Relaxed structures: BaSnO3/Ba0.5Pb0.5SnO3 on BaSnO3(001)

Each layer is strained to the substrate's lattice, and an alloy is one ordered cell. In a superlattice, the layers' middles were held while the interfaces relaxed.

A superlattice of the two layers (Ba18O72Pb6Sn24), relaxed in r2SCAN:
120
Lattice="5.842 0 0 0 5.842 0 0 0 49.3632" pbc="T T T"
O 4.368 4.396 0.051
O 0.088 0.209 2.043
O 2.71 2.838 2.043
Ba 2.947 5.814 2.02
Pb 0.186 2.726 2.055
O 4.5 4.263 3.962
O 4.27 1.345 4.089
Sn 2.931 2.924 4.089
O 1.578 4.495 4.095
Sn 5.839 5.831 4.09
O 1.339 1.582 4.203
Ba 2.891 0.03 6.14
O 3.155 3.029 6.138
Pb 5.695 3.067 6.132
O 5.731 5.611 6.138
O 1.381 1.54 8.016
Sn 0 0 8.185
O 4.306 1.384 8.186
Sn 2.921 2.921 8.185
O 1.536 4.458 8.184
O 4.461 4.302 8.354
O 0.122 0.239 10.232
Pb 0.136 2.783 10.232
O 2.681 2.8 10.232
Ba 2.948 5.815 10.232
O 4.461 4.302 12.109
Sn 0 0 12.278
O 4.306 1.384 12.277
Sn 2.921 2.921 12.278
O 1.536 4.458 12.279
O 1.381 1.54 12.447
Ba 2.894 0.027 14.324
O 3.161 3.042 14.324
Pb 5.706 3.059 14.324
O 5.72 5.603 14.324
O 1.387 1.535 16.229
O 4.31 1.388 16.369
Sn 2.926 2.923 16.372
O 1.537 4.457 16.367
Sn 5.841 5.837 16.372
O 4.454 4.311 16.53
O 0.101 0.231 18.424
Pb 0.157 2.757 18.427
O 2.696 2.82 18.423
Ba 2.952 5.812 18.418
O 4.502 4.264 20.374
Sn 0.004 0.008 20.475
O 4.268 1.353 20.477
Sn 2.91 2.92 20.473
O 1.58 4.507 20.469
O 1.336 1.588 20.589
Ba 2.895 0.022 22.547
O 3.127 3.008 22.522
Pb 5.641 3.1 22.503
O 5.765 5.641 22.522
O 1.481 1.444 24.523
Sn 5.841 0.014 24.578
O 4.381 1.462 24.576
Sn 2.906 2.923 24.579
O 1.471 4.393 24.592
O 4.397 4.369 24.628
O 0.02 0.032 26.641
O 2.899 2.896 26.642
Ba 5.839 2.923 26.626
Ba 2.922 5.84 26.65
Sn 0.001 0.003 28.707
O 1.461 1.46 28.727
O 4.381 1.461 28.71
Sn 2.919 2.92 28.707
O 1.461 4.383 28.704
O 4.381 4.382 28.686
Ba 2.921 0 30.773
Ba 0 2.922 30.77
O 2.926 2.929 30.772
O 5.836 5.835 30.773
Sn 0 0 32.838
O 1.46 1.461 32.838
O 4.381 1.46 32.838
Sn 2.921 2.921 32.838
O 1.461 4.382 32.838
O 4.382 4.381 32.838
O 0 0 34.903
Ba 2.921 0 34.903
Ba 0 2.921 34.903
O 2.921 2.921 34.903
Sn 0 0 36.969
O 1.46 1.461 36.969
O 4.381 1.46 36.969
Sn 2.921 2.921 36.969
O 1.461 4.382 36.969
O 4.382 4.381 36.969
O 0 0 39.035
Ba 2.921 0 39.035
Ba 0 2.921 39.035
O 2.921 2.921 39.035
Sn 0.001 0.001 41.098
O 1.46 1.461 41.092
O 4.381 1.46 41.1
Sn 2.92 2.92 41.098
O 1.461 4.382 41.099
O 4.382 4.381 41.106
O 0.011 0.009 43.163
Ba 2.921 0 43.161
Ba 0 2.921 43.163
O 2.91 2.911 43.163
O 4.385 1.463 45.225
Sn 2.923 2.922 45.226
O 1.458 4.379 45.229
O 4.377 4.386 45.202
Sn 5.84 5.84 45.226
O 1.464 1.457 45.252
Ba 2.92 0 47.281
Ba 0.003 2.917 47.303
O 2.951 2.946 47.29
O 5.814 5.817 47.29
O 1.435 1.487 49.298
O 4.371 1.451 49.349
O 1.474 4.396 49.341
Sn 2.935 2.919 49.352
Sn 0.002 5.827 49.351
